Relaxed crystal structures

Cu6WSiSe8 (F-43m), relaxed in r2SCAN:
{"group": "F-43m", "cell": {"a": 11.09}, "sites": [["Cu", "24f", 0.2489, 0, 0], ["Si", "4c", 0.25, 0.25, 0.25], ["W", "4a", 0, 0, 0], ["Se", "16e", 0.3718, 0.3718, 0.3718], ["Se", "16e", 0.8752, 0.8752, 0.8752]]}

Cu4Cd3WS8 (I-4m2), relaxed in r2SCAN:
{"group": "I-4m2", "cell": {"a": 7.912, "c": 11.412}, "sites": [["W", "2a", 0, 0, 0], ["Cu", "8g", 0.2453, 0.2453, 0], ["Cd", "4e", 0, 0, 0.2957], ["Cd", "2d", 0, 0.5, 0.75], ["S", "8i", 0.2668, 0, 0.3991], ["S", "8i", 0.2331, 0, 0.8875]]}

Cu5WPS8 (P-4m2), relaxed in r2SCAN:
{"group": "P-4m2", "cell": {"a": 7.328, "c": 5.291}, "sites": [["W", "1a", 0, 0, 0], ["Cu", "1d", 0, 0, 0.5], ["Cu", "4h", 0.2672, 0.2672, 0], ["P", "1c", 0.5, 0.5, 0.5], ["S", "4j", 0.2544, 0, 0.2377], ["S", "4k", 0.261, 0.5, 0.2896]]}
